Relaxed crystal structures

VCu2Zn (P4/mmm), relaxed in r2SCAN:
{"group": "P4/mmm", "cell": {"a": 2.633, "c": 7.288}, "sites": [["V", "1a", 0, 0, 0], ["Cu", "2h", 0.5, 0.5, 0.2588], ["Zn", "1b", 0, 0, 0.5]]}

VCu2Zn (P4/mmm), relaxed in r2SCAN:
{"group": "P4/mmm", "cell": {"a": 3.671, "c": 7.487}, "sites": [["V", "2f", 0, 0.5, 0], ["Zn", "2g", 0, 0, 0.2633], ["Cu", "2h", 0.5, 0.5, 0.2643], ["Cu", "2e", 0, 0.5, 0.5]]}

VCu2Zn (P4/nmm), relaxed in r2SCAN:
{"group": "P4/nmm", "origin": 1, "cell": {"a": 4.237, "c": 28.021}, "sites": [["V", "2a", 0, 0, 0], ["V", "2c", 0, 0.5, 0.0537], ["V", "2c", 0, 0.5, 0.9463], ["V", "4f", 0, 0, 0.1041], ["Zn", "2c", 0, 0.5, 0.162], ["Zn", "2c", 0, 0.5, 0.8372], ["Cu", "4f", 0, 0, 0.2112], ["Zn", "2c", 0, 0.5, 0.2607], ["Cu", "2c", 0, 0.5, 0.74], ["Cu", "4f", 0, 0, 0.3079], ["Cu", "2c", 0, 0.5, 0.3564], ["Zn", "2c", 0, 0.5, 0.6438], ["Cu", "4f", 0, 0, 0.4039], ["Zn", "2c", 0, 0.5, 0.4522], ["Cu", "2c", 0, 0.5, 0.5479], ["Cu", "2b", 0, 0, 0.5]]}

VCu2Zn (Pmma), relaxed in r2SCAN:
{"group": "Pmma", "cell": {"a": 3.768, "b": 3.379, "c": 15.615}, "sites": [["V", "2e", 0.25, 0, 0.0673], ["V", "2f", 0.25, 0.5, 0.9345], ["Zn", "2e", 0.25, 0, 0.8006], ["Cu", "2f", 0.25, 0.5, 0.1977], ["Cu", "2e", 0.25, 0, 0.3183], ["Cu", "2f", 0.25, 0.5, 0.681], ["Zn", "2e", 0.25, 0, 0.5623], ["Cu", "2f", 0.25, 0.5, 0.4382]]}

VCu2Zn (Pmma), relaxed in r2SCAN:
{"group": "Pmma", "cell": {"a": 3.95, "b": 3.098, "c": 81.113}, "sites": [["V", "2e", 0.25, 0, 0.0134], ["V", "2e", 0.25, 0, 0.0676], ["V", "2e", 0.25, 0, 0.1204], ["V", "2e", 0.25, 0, 0.9055], ["V", "2e", 0.25, 0, 0.9597], ["V", "2f", 0.25, 0.5, 0.0404], ["V", "2f", 0.25, 0.5, 0.0943], ["V", "2f", 0.25, 0.5, 0.8791], ["V", "2f", 0.25, 0.5, 0.9324], ["V", "2f", 0.25, 0.5, 0.9866], ["Cu", "2e", 0.25, 0, 0.1714], ["Cu", "2e", 0.25, 0, 0.2204], ["Cu", "2e", 0.25, 0, 0.2685], ["Cu", "2e", 0.25, 0, 0.3174], ["Cu", "2e", 0.25, 0, 0.3663], ["Cu", "2e", 0.25, 0, 0.4145], ["Cu", "2e", 0.25, 0, 0.4635], ["Cu", "2e", 0.25, 0, 0.5124], ["Cu", "2e", 0.25, 0, 0.5606], ["Cu", "2e", 0.25, 0, 0.6096], ["Cu", "2e", 0.25, 0, 0.6585], ["Cu", "2e", 0.25, 0, 0.7067], ["Cu", "2e", 0.25, 0, 0.7556], ["Cu", "2e", 0.25, 0, 0.8046], ["Cu", "2e", 0.25, 0, 0.8531], ["Cu", "2f", 0.25, 0.5, 0.2444], ["Cu", "2f", 0.25, 0.5, 0.3904], ["Cu", "2f", 0.25, 0.5, 0.5365], ["Cu", "2f", 0.25, 0.5, 0.6826], ["Cu", "2f", 0.25, 0.5, 0.8288], ["Zn", "2f", 0.25, 0.5, 0.1473], ["Zn", "2f", 0.25, 0.5, 0.1955], ["Zn", "2f", 0.25, 0.5, 0.2933], ["Zn", "2f", 0.25, 0.5, 0.3415], ["Zn", "2f", 0.25, 0.5, 0.4394], ["Zn", "2f", 0.25, 0.5, 0.4875], ["Zn", "2f", 0.25, 0.5, 0.5855], ["Zn", "2f", 0.25, 0.5, 0.6336], ["Zn", "2f", 0.25, 0.5, 0.7316], ["Zn", "2f", 0.25, 0.5, 0.7797]]}

VCu2Zn (P4/mmm), relaxed in r2SCAN:
{"group": "P4/mmm", "cell": {"a": 3.6, "c": 30.802}, "sites": [["V", "2g", 0, 0, 0.0682], ["V", "2h", 0.5, 0.5, 0.0677], ["V", "4i", 0, 0.5, 0.1369], ["Cu", "2e", 0, 0.5, 0.5], ["Cu", "2g", 0, 0, 0.2025], ["Cu", "2g", 0, 0, 0.3218], ["Cu", "2g", 0, 0, 0.4403], ["Cu", "4i", 0, 0.5, 0.2624], ["Cu", "4i", 0, 0.5, 0.381], ["Zn", "2f", 0, 0.5, 0], ["Zn", "2h", 0.5, 0.5, 0.2031], ["Zn", "2h", 0.5, 0.5, 0.3217], ["Zn", "2h", 0.5, 0.5, 0.4406]]}

VCu2Zn (P4/m), relaxed in r2SCAN:
{"group": "P4/m", "cell": {"a": 8.223, "c": 3.711}, "sites": [["V", "1a", 0, 0, 0], ["V", "4k", 0.1923, 0.8925, 0.5], ["Zn", "4j", 0.3207, 0.0965, 0], ["Zn", "1c", 0.5, 0.5, 0], ["Cu", "4j", 0.3895, 0.7893, 0], ["Cu", "2f", 0, 0.5, 0.5], ["Cu", "4k", 0.4165, 0.2957, 0.5]]}

VCu2Zn (P4/mmm), relaxed in r2SCAN:
{"group": "P4/mmm", "cell": {"a": 3.623, "c": 15.332}, "sites": [["Zn", "1a", 0, 0, 0], ["Cu", "1c", 0.5, 0.5, 0], ["V", "4i", 0, 0.5, 0.133], ["Zn", "2g", 0, 0, 0.2638], ["Cu", "2h", 0.5, 0.5, 0.2644], ["Cu", "4i", 0, 0.5, 0.3825], ["Zn", "1b", 0, 0, 0.5], ["Cu", "1d", 0.5, 0.5, 0.5]]}

VCu2Zn (I4/mmm), relaxed in r2SCAN:
{"group": "I4/mmm", "cell": {"a": 3.668, "c": 14.975}, "sites": [["V", "4d", 0, 0.5, 0.25], ["Cu", "4c", 0, 0.5, 0], ["Zn", "4e", 0, 0, 0.1181], ["Cu", "4e", 0, 0, 0.3816]]}

VCu2Zn (Pmmm), relaxed in r2SCAN:
{"group": "Pmmm", "cell": {"a": 3.842, "b": 3.244, "c": 23.915}, "sites": [["V", "1a", 0, 0, 0], ["V", "1f", 0.5, 0.5, 0], ["V", "2r", 0, 0.5, 0.0891], ["V", "2s", 0.5, 0, 0.0905], ["Zn", "2q", 0, 0, 0.1783], ["Cu", "2t", 0.5, 0.5, 0.1773], ["Cu", "2r", 0, 0.5, 0.2584], ["Cu", "2s", 0.5, 0, 0.2578], ["Zn", "2q", 0, 0, 0.3381], ["Cu", "2t", 0.5, 0.5, 0.3379], ["Zn", "2s", 0.5, 0, 0.4205], ["Cu", "2r", 0, 0.5, 0.4204], ["Cu", "1c", 0, 0, 0.5], ["Cu", "1h", 0.5, 0.5, 0.5]]}

VCu2Zn (Pmma), relaxed in r2SCAN:
{"group": "Pmma", "cell": {"a": 5.106, "b": 3.706, "c": 5.393}, "sites": [["V", "2a", 0, 0, 0], ["Cu", "2c", 0, 0, 0.5], ["Zn", "2f", 0.25, 0.5, 0.2711], ["Cu", "2f", 0.25, 0.5, 0.7456]]}

VCu2Zn (Imm2), relaxed in r2SCAN:
{"group": "Imm2", "cell": {"a": 3.348, "b": 3.778, "c": 31.331}, "sites": [["V", "2a", 0, 0, 0], ["V", "2a", 0, 0, 0.4996], ["V", "2b", 0, 0.5, 0.0656], ["V", "2b", 0, 0.5, 0.5658], ["Cu", "2a", 0, 0, 0.2542], ["Cu", "2a", 0, 0, 0.3735], ["Cu", "2a", 0, 0, 0.6313], ["Cu", "2a", 0, 0, 0.7538], ["Cu", "2a", 0, 0, 0.8737], ["Cu", "2b", 0, 0.5, 0.6941], ["Cu", "2b", 0, 0.5, 0.8138], ["Cu", "2b", 0, 0.5, 0.9342], ["Zn", "2a", 0, 0, 0.1322], ["Zn", "2b", 0, 0.5, 0.194], ["Zn", "2b", 0, 0.5, 0.3138], ["Zn", "2b", 0, 0.5, 0.4334]]}
